Relaxed structures from a DFT study of the reaction SiHCl3(g) → SiHCl2* + Cl* (dissociative adsorption) at neighbouring atoms of two dimers in one row (bare Ge and bare Ge) on otherwise H-covered Si(001)-2×1

They can include metastable forms and reference structures, such as a clean host or a free molecule. Learned potentials proposed many of the starting structures, and made any amorphous part.

A slab (Cl3Ge2H47Si111), relaxed in r2SCAN+rVV10 with the first 64 atoms held:
163
Lattice="15.3748 0 0 0 15.3748 0 0 0 27.5" pbc="T T F"
H 1.922 0.789 6
H 5.766 0.789 6
H 9.609 0.789 6
H 13.453 0.789 6
H 1.922 3.055 6
H 5.766 3.055 6
H 9.609 3.055 6
H 13.453 3.055 6
H 1.922 4.633 6
H 5.766 4.633 6
H 9.609 4.633 6
H 13.453 4.633 6
H 1.922 6.899 6
H 5.766 6.899 6
H 9.609 6.899 6
H 13.453 6.899 6
H 1.922 8.476 6
H 5.766 8.476 6
H 9.609 8.476 6
H 13.453 8.476 6
H 1.922 10.742 6
H 5.766 10.742 6
H 9.609 10.742 6
H 13.453 10.742 6
H 1.922 12.32 6
H 5.766 12.32 6
H 9.609 12.32 6
H 13.453 12.32 6
H 1.922 14.586 6
H 5.766 14.586 6
H 9.609 14.586 6
H 13.453 14.586 6
Si 1.922 1.922 6.968
Si 5.766 1.922 6.968
Si 9.609 1.922 6.968
Si 13.453 1.922 6.968
Si 1.922 5.766 6.968
Si 5.766 5.766 6.968
Si 9.609 5.766 6.968
Si 13.453 5.766 6.968
Si 1.922 9.609 6.968
Si 5.766 9.609 6.968
Si 9.609 9.609 6.968
Si 13.453 9.609 6.968
Si 1.922 13.453 6.968
Si 5.766 13.453 6.968
Si 9.609 13.453 6.968
Si 13.453 13.453 6.968
Si 0 1.922 8.327
Si 3.844 1.922 8.327
Si 7.687 1.922 8.327
Si 11.531 1.922 8.327
Si 0 5.766 8.327
Si 3.844 5.766 8.327
Si 7.687 5.766 8.327
Si 11.531 5.766 8.327
Si 0 9.609 8.327
Si 3.844 9.609 8.327
Si 7.687 9.609 8.327
Si 11.531 9.609 8.327
Si 0 13.453 8.327
Si 3.844 13.453 8.327
Si 7.687 13.453 8.327
Si 11.531 13.453 8.327
Si 3.874 0.001 9.682
Si 7.656 -0.001 9.684
Si 11.567 -0.001 9.682
Si 15.343 0.001 9.683
Si 3.874 3.843 9.681
Si 7.655 3.844 9.684
Si 11.568 3.843 9.68
Si 15.344 3.843 9.682
Si 3.875 7.687 9.683
Si 7.657 7.689 9.688
Si 11.56 7.689 9.688
Si 15.342 7.687 9.683
Si 3.875 11.532 9.683
Si 7.656 11.529 9.688
Si 11.559 11.53 9.687
Si 15.341 11.532 9.682
Si 1.922 0.001 10.959
Si 9.613 0 10.956
Si 1.922 3.843 10.958
Si 9.614 3.841 10.953
Si 1.921 7.687 10.959
Si 9.607 7.692 10.973
Si 1.921 11.532 10.957
Si 9.606 11.527 10.973
Si 5.762 0.004 11.121
Si 13.456 0.001 11.123
Si 5.761 3.841 11.121
Si 13.456 3.839 11.119
Si 5.764 7.685 11.125
Si 13.454 7.686 11.124
Si 5.762 11.533 11.125
Si 13.453 11.535 11.122
Si 1.922 1.922 12.275
Si 9.611 1.922 12.269
Si 1.922 5.764 12.275
Si 9.615 5.763 12.274
Si 1.919 9.61 12.272
Si 9.621 9.61 12.312
Si 1.921 13.453 12.274
Si 9.613 13.452 12.278
Si 5.764 1.922 12.527
Si 13.454 1.922 12.526
Si 5.755 5.761 12.522
Si 13.456 5.757 12.518
Si 5.747 9.608 12.523
Si 13.46 9.613 12.519
Si 5.757 13.458 12.521
Si 13.455 13.457 12.525
Si 7.785 5.724 13.747
Si 0.109 1.922 13.768
Si 3.734 1.923 13.769
Si 7.798 1.923 13.76
Si 11.422 1.922 13.764
Si 0.105 5.76 13.762
Si 3.731 5.763 13.773
Si 11.433 5.756 13.763
Si 0.107 9.613 13.764
Si 3.725 9.61 13.773
Si 7.761 9.618 13.77
Si 11.453 9.614 13.785
Si 0.109 13.454 13.768
Si 3.732 13.454 13.768
Si 7.784 13.488 13.752
Si 11.429 13.457 13.769
Si 0.717 0.001 14.988
Si 3.125 0.001 14.989
Si 8.404 0.014 14.983
Si 10.811 0.003 14.987
Si 0.716 3.843 14.988
Si 3.124 3.842 14.992
Si 8.405 3.831 14.987
Si 10.813 3.841 14.988
Si 0.699 7.686 14.978
Si 3.103 7.686 14.982
Ge 8.427 7.67 14.962
Si 10.874 7.681 14.987
Si 0.716 11.532 14.989
Si 3.125 11.534 14.991
Si 10.857 11.537 14.998
Ge 8.399 11.551 15.007
H 5.892 9.187 16.276
H 0.181 0 16.381
H 3.661 0 16.382
H 7.863 0.01 16.375
H 11.345 0.007 16.381
H 0.177 3.845 16.381
H 3.66 3.843 16.386
H 7.863 3.836 16.378
H 11.349 3.841 16.381
H 0.169 7.687 16.374
H 3.603 7.688 16.387
H 11.39 7.667 16.386
H 0.179 11.529 16.382
H 3.665 11.533 16.384
H 11.393 11.549 16.39
Si 6.169 8.75 17.651
Cl 6.177 6.717 17.766
Cl 7.979 9.466 18.242
Cl 4.732 9.48 18.885

A slab (Cl3Ge2H47Si111), relaxed in r2SCAN+rVV10 with the first 64 atoms held:
163
Lattice="15.3748 0 0 0 15.3748 0 0 0 27.5" pbc="T T F"
H 1.922 0.789 6
H 5.766 0.789 6
H 9.609 0.789 6
H 13.453 0.789 6
H 1.922 3.055 6
H 5.766 3.055 6
H 9.609 3.055 6
H 13.453 3.055 6
H 1.922 4.633 6
H 5.766 4.633 6
H 9.609 4.633 6
H 13.453 4.633 6
H 1.922 6.899 6
H 5.766 6.899 6
H 9.609 6.899 6
H 13.453 6.899 6
H 1.922 8.476 6
H 5.766 8.476 6
H 9.609 8.476 6
H 13.453 8.476 6
H 1.922 10.742 6
H 5.766 10.742 6
H 9.609 10.742 6
H 13.453 10.742 6
H 1.922 12.32 6
H 5.766 12.32 6
H 9.609 12.32 6
H 13.453 12.32 6
H 1.922 14.586 6
H 5.766 14.586 6
H 9.609 14.586 6
H 13.453 14.586 6
Si 1.922 1.922 6.968
Si 5.766 1.922 6.968
Si 9.609 1.922 6.968
Si 13.453 1.922 6.968
Si 1.922 5.766 6.968
Si 5.766 5.766 6.968
Si 9.609 5.766 6.968
Si 13.453 5.766 6.968
Si 1.922 9.609 6.968
Si 5.766 9.609 6.968
Si 9.609 9.609 6.968
Si 13.453 9.609 6.968
Si 1.922 13.453 6.968
Si 5.766 13.453 6.968
Si 9.609 13.453 6.968
Si 13.453 13.453 6.968
Si 0 1.922 8.327
Si 3.844 1.922 8.327
Si 7.687 1.922 8.327
Si 11.531 1.922 8.327
Si 0 5.766 8.327
Si 3.844 5.766 8.327
Si 7.687 5.766 8.327
Si 11.531 5.766 8.327
Si 0 9.609 8.327
Si 3.844 9.609 8.327
Si 7.687 9.609 8.327
Si 11.531 9.609 8.327
Si 0 13.453 8.327
Si 3.844 13.453 8.327
Si 7.687 13.453 8.327
Si 11.531 13.453 8.327
Si 3.875 0.001 9.682
Si 7.655 -0.001 9.684
Si 11.567 0 9.68
Si 15.345 0.001 9.682
Si 3.875 3.843 9.682
Si 7.656 3.844 9.684
Si 11.567 3.843 9.681
Si 15.344 3.843 9.682
Si 3.876 7.687 9.683
Si 7.656 7.689 9.688
Si 11.558 7.689 9.688
Si 15.342 7.687 9.682
Si 3.876 11.531 9.684
Si 7.657 11.53 9.688
Si 11.559 11.529 9.688
Si 15.343 11.531 9.683
Si 1.923 -0.001 10.958
Si 9.614 0.001 10.953
Si 1.922 3.842 10.958
Si 9.613 3.845 10.955
Si 1.922 7.687 10.958
Si 9.604 7.693 10.975
Si 1.922 11.531 10.96
Si 9.607 11.526 10.973
Si 5.762 0.002 11.122
Si 13.456 0.004 11.118
Si 5.762 3.84 11.121
Si 13.457 3.841 11.12
Si 5.762 7.686 11.126
Si 13.453 7.683 11.121
Si 5.763 11.532 11.127
Si 13.454 11.532 11.122
Si 1.923 1.921 12.274
Si 9.613 1.923 12.267
Si 1.921 5.764 12.272
Si 9.613 5.766 12.279
Si 1.922 9.608 12.275
Si 9.617 9.61 12.315
Si 1.923 13.454 12.275
Si 9.613 13.455 12.275
Si 5.764 1.921 12.526
Si 13.455 1.922 12.524
Si 5.757 5.76 12.522
Si 13.457 5.759 12.521
Si 5.745 9.609 12.527
Si 13.461 9.606 12.516
Si 5.755 13.457 12.525
Si 13.457 13.46 12.517
Si 0.11 1.921 13.767
Si 3.734 1.921 13.769
Si 7.8 1.921 13.757
Si 11.424 1.923 13.762
Si 7.785 5.728 13.753
Si 0.108 5.763 13.765
Si 3.731 5.763 13.767
Si 11.432 5.758 13.765
Si 0.107 9.606 13.762
Si 3.725 9.61 13.78
Si 7.758 9.597 13.776
Si 11.455 9.605 13.781
Si 0.106 13.457 13.762
Si 3.73 13.451 13.776
Si 7.785 13.491 13.75
Si 11.434 13.462 13.761
Si 0.716 0 14.987
Si 3.124 0.001 14.991
Si 8.408 0.014 14.983
Si 10.815 0.003 14.984
Si 0.717 3.843 14.986
Si 3.125 3.842 14.987
Si 8.405 3.829 14.983
Si 10.813 3.84 14.986
Si 0.712 7.685 14.984
Si 3.119 7.681 14.99
Ge 8.41 7.664 15.004
Si 10.866 7.68 14.991
Si 0.7 11.532 14.977
Si 3.104 11.532 14.992
Ge 8.424 11.544 14.966
Si 10.874 11.537 14.983
H 0.178 -0.001 16.38
H 3.658 0.005 16.386
H 7.874 0.022 16.377
H 11.349 0.003 16.379
H 0.18 3.843 16.38
H 3.66 3.844 16.381
H 7.865 3.831 16.375
H 11.349 3.838 16.379
H 0.173 7.685 16.377
H 3.646 7.672 16.387
H 11.401 7.668 16.385
H 0.163 11.531 16.371
H 3.6 11.534 16.396
H 11.392 11.553 16.383
Cl 5.966 9.674 17.3
Cl 6.053 12.995 17.561
H 8.24 11.216 18.176
Si 6.779 11.246 18.305
Cl 6.27 11.103 20.266

A slab (Cl3Ge2H47Si111), relaxed in r2SCAN+rVV10 with the first 64 atoms held:
163
Lattice="15.3748 0 0 0 15.3748 0 0 0 27.5" pbc="T T F"
H 1.922 0.789 6
H 5.766 0.789 6
H 9.609 0.789 6
H 13.453 0.789 6
H 1.922 3.055 6
H 5.766 3.055 6
H 9.609 3.055 6
H 13.453 3.055 6
H 1.922 4.633 6
H 5.766 4.633 6
H 9.609 4.633 6
H 13.453 4.633 6
H 1.922 6.899 6
H 5.766 6.899 6
H 9.609 6.899 6
H 13.453 6.899 6
H 1.922 8.476 6
H 5.766 8.476 6
H 9.609 8.476 6
H 13.453 8.476 6
H 1.922 10.742 6
H 5.766 10.742 6
H 9.609 10.742 6
H 13.453 10.742 6
H 1.922 12.32 6
H 5.766 12.32 6
H 9.609 12.32 6
H 13.453 12.32 6
H 1.922 14.586 6
H 5.766 14.586 6
H 9.609 14.586 6
H 13.453 14.586 6
Si 1.922 1.922 6.968
Si 5.766 1.922 6.968
Si 9.609 1.922 6.968
Si 13.453 1.922 6.968
Si 1.922 5.766 6.968
Si 5.766 5.766 6.968
Si 9.609 5.766 6.968
Si 13.453 5.766 6.968
Si 1.922 9.609 6.968
Si 5.766 9.609 6.968
Si 9.609 9.609 6.968
Si 13.453 9.609 6.968
Si 1.922 13.453 6.968
Si 5.766 13.453 6.968
Si 9.609 13.453 6.968
Si 13.453 13.453 6.968
Si 0 1.922 8.327
Si 3.844 1.922 8.327
Si 7.687 1.922 8.327
Si 11.531 1.922 8.327
Si 0 5.766 8.327
Si 3.844 5.766 8.327
Si 7.687 5.766 8.327
Si 11.531 5.766 8.327
Si 0 9.609 8.327
Si 3.844 9.609 8.327
Si 7.687 9.609 8.327
Si 11.531 9.609 8.327
Si 0 13.453 8.327
Si 3.844 13.453 8.327
Si 7.687 13.453 8.327
Si 11.531 13.453 8.327
Si 3.875 0.001 9.681
Si 7.656 -0.001 9.684
Si 11.568 -0.001 9.681
Si 15.343 0.001 9.683
Si 3.874 3.843 9.681
Si 7.656 3.844 9.683
Si 11.569 3.844 9.681
Si 15.344 3.843 9.682
Si 3.875 7.687 9.683
Si 7.657 7.689 9.688
Si 11.559 7.689 9.69
Si 15.341 7.687 9.683
Si 3.875 11.532 9.683
Si 7.656 11.53 9.688
Si 11.559 11.529 9.689
Si 15.341 11.532 9.683
Si 1.922 0 10.958
Si 9.614 -0.001 10.955
Si 1.922 3.843 10.958
Si 9.614 3.842 10.953
Si 1.921 7.687 10.957
Si 9.606 7.693 10.976
Si 1.92 11.532 10.957
Si 9.605 11.526 10.974
Si 5.763 0.003 11.119
Si 13.456 0.002 11.123
Si 5.762 3.84 11.119
Si 13.457 3.841 11.122
Si 5.764 7.686 11.124
Si 13.453 7.685 11.126
Si 5.763 11.535 11.123
Si 13.454 11.533 11.125
Si 1.922 1.922 12.274
Si 9.614 1.921 12.268
Si 1.921 5.765 12.273
Si 9.616 5.763 12.276
Si 1.919 9.609 12.272
Si 9.617 9.61 12.317
Si 1.921 13.453 12.273
Si 9.615 13.452 12.278
Si 5.764 1.922 12.523
Si 13.453 1.922 12.527
Si 5.756 5.759 12.518
Si 13.457 5.759 12.523
Si 5.747 9.611 12.52
Si 13.461 9.61 12.523
Si 5.757 13.459 12.52
Si 13.456 13.458 12.524
Si 7.783 5.722 13.747
Si 0.11 1.922 13.767
Si 3.735 1.922 13.767
Si 7.798 1.922 13.754
Si 11.422 1.923 13.767
Si 0.109 5.764 13.767
Si 3.732 5.763 13.767
Si 11.431 5.758 13.767
Si 0.11 9.609 13.768
Si 3.726 9.61 13.768
Si 7.754 9.62 13.779
Si 11.451 9.611 13.787
Si 0.109 13.454 13.767
Si 3.732 13.455 13.767
Si 7.785 13.49 13.751
Si 11.431 13.458 13.768
Si 0.717 0.001 14.987
Si 3.126 0.001 14.987
Si 8.404 0.015 14.982
Si 10.812 0.003 14.987
Si 0.718 3.843 14.987
Si 3.126 3.842 14.987
Si 8.401 3.827 14.984
Si 10.809 3.842 14.991
Si 0.716 7.686 14.987
Si 3.125 7.686 14.986
Ge 8.414 7.67 14.967
Si 10.865 7.682 14.99
Si 0.716 11.533 14.987
Si 3.125 11.533 14.988
Si 10.862 11.537 14.997
Ge 8.407 11.555 15.004
H 0.181 0 16.381
H 3.662 0.001 16.381
H 7.861 0.013 16.373
H 11.345 0.006 16.381
H 0.182 3.843 16.381
H 3.663 3.844 16.381
H 7.849 3.819 16.37
H 11.343 3.841 16.386
H 0.182 7.686 16.381
H 3.663 7.688 16.38
H 11.384 7.669 16.387
H 0.181 11.532 16.38
H 3.662 11.531 16.381
H 11.394 11.551 16.391
H 6.689 7.725 17.718
Cl 8.921 9.5 18.149
Cl 9.044 6.179 18.346
Si 7.864 7.817 18.591
Cl 7.259 7.91 20.527

A slab (Cl3Ge2H47Si111), relaxed in r2SCAN+rVV10 with the first 64 atoms held:
163
Lattice="15.3748 0 0 0 15.3748 0 0 0 27.5" pbc="T T F"
H 1.922 0.789 6
H 5.766 0.789 6
H 9.609 0.789 6
H 13.453 0.789 6
H 1.922 3.055 6
H 5.766 3.055 6
H 9.609 3.055 6
H 13.453 3.055 6
H 1.922 4.633 6
H 5.766 4.633 6
H 9.609 4.633 6
H 13.453 4.633 6
H 1.922 6.899 6
H 5.766 6.899 6
H 9.609 6.899 6
H 13.453 6.899 6
H 1.922 8.476 6
H 5.766 8.476 6
H 9.609 8.476 6
H 13.453 8.476 6
H 1.922 10.742 6
H 5.766 10.742 6
H 9.609 10.742 6
H 13.453 10.742 6
H 1.922 12.32 6
H 5.766 12.32 6
H 9.609 12.32 6
H 13.453 12.32 6
H 1.922 14.586 6
H 5.766 14.586 6
H 9.609 14.586 6
H 13.453 14.586 6
Si 1.922 1.922 6.968
Si 5.766 1.922 6.968
Si 9.609 1.922 6.968
Si 13.453 1.922 6.968
Si 1.922 5.766 6.968
Si 5.766 5.766 6.968
Si 9.609 5.766 6.968
Si 13.453 5.766 6.968
Si 1.922 9.609 6.968
Si 5.766 9.609 6.968
Si 9.609 9.609 6.968
Si 13.453 9.609 6.968
Si 1.922 13.453 6.968
Si 5.766 13.453 6.968
Si 9.609 13.453 6.968
Si 13.453 13.453 6.968
Si 0 1.922 8.327
Si 3.844 1.922 8.327
Si 7.687 1.922 8.327
Si 11.531 1.922 8.327
Si 0 5.766 8.327
Si 3.844 5.766 8.327
Si 7.687 5.766 8.327
Si 11.531 5.766 8.327
Si 0 9.609 8.327
Si 3.844 9.609 8.327
Si 7.687 9.609 8.327
Si 11.531 9.609 8.327
Si 0 13.453 8.327
Si 3.844 13.453 8.327
Si 7.687 13.453 8.327
Si 11.531 13.453 8.327
Si 3.875 0.001 9.682
Si 7.656 0 9.684
Si 11.567 0 9.682
Si 15.343 0.001 9.683
Si 3.875 3.843 9.682
Si 7.655 3.844 9.684
Si 11.567 3.843 9.68
Si 15.344 3.843 9.682
Si 3.875 7.687 9.683
Si 7.657 7.689 9.688
Si 11.56 7.689 9.688
Si 15.342 7.687 9.683
Si 3.876 11.532 9.683
Si 7.656 11.529 9.688
Si 11.559 11.53 9.687
Si 15.342 11.532 9.682
Si 1.922 0.001 10.958
Si 9.613 0 10.956
Si 1.922 3.843 10.958
Si 9.614 3.842 10.953
Si 1.921 7.687 10.959
Si 9.607 7.693 10.974
Si 1.921 11.532 10.957
Si 9.606 11.527 10.973
Si 5.762 0.003 11.121
Si 13.455 0.001 11.123
Si 5.762 3.841 11.121
Si 13.456 3.839 11.119
Si 5.763 7.685 11.125
Si 13.453 7.686 11.124
Si 5.763 11.533 11.126
Si 13.453 11.535 11.122
Si 1.922 1.922 12.275
Si 9.611 1.922 12.269
Si 1.922 5.764 12.275
Si 9.615 5.763 12.274
Si 1.919 9.61 12.273
Si 9.622 9.611 12.312
Si 1.921 13.453 12.274
Si 9.613 13.452 12.279
Si 5.764 1.922 12.527
Si 13.453 1.922 12.526
Si 5.755 5.761 12.522
Si 13.456 5.757 12.518
Si 5.748 9.608 12.524
Si 13.46 9.613 12.519
Si 5.758 13.458 12.522
Si 13.455 13.457 12.525
Si 7.784 5.724 13.748
Si 0.109 1.922 13.767
Si 3.734 1.923 13.769
Si 7.798 1.922 13.76
Si 11.422 1.921 13.765
Si 0.105 5.76 13.762
Si 3.731 5.764 13.774
Si 11.433 5.756 13.763
Si 0.107 9.613 13.764
Si 3.725 9.61 13.773
Si 7.762 9.618 13.771
Si 11.453 9.615 13.786
Si 0.109 13.454 13.767
Si 3.732 13.455 13.768
Si 7.784 13.485 13.754
Si 11.429 13.456 13.769
Si 0.717 0.001 14.988
Si 3.125 0.001 14.989
Si 8.403 0.012 14.984
Si 10.811 0.002 14.987
Si 0.716 3.843 14.988
Si 3.124 3.842 14.993
Si 8.404 3.83 14.987
Si 10.812 3.841 14.988
Si 0.699 7.686 14.978
Si 3.102 7.686 14.983
Ge 8.428 7.669 14.962
Si 10.876 7.681 14.987
Si 0.716 11.532 14.988
Si 3.125 11.534 14.991
Ge 8.396 11.548 15.015
Si 10.854 11.537 14.998
H 5.873 9.211 16.265
H 0.18 0 16.381
H 3.661 0 16.382
H 7.862 0.01 16.375
H 11.345 0.006 16.381
H 0.177 3.844 16.381
H 3.66 3.844 16.386
H 7.862 3.835 16.378
H 11.348 3.84 16.381
H 0.167 7.687 16.373
H 3.601 7.687 16.389
H 11.393 7.667 16.386
H 0.178 11.53 16.381
H 3.664 11.534 16.384
H 11.392 11.549 16.39
Si 6.158 8.79 17.643
Cl 6.176 6.76 17.78
Cl 7.967 9.523 18.215
Cl 4.722 9.526 18.876
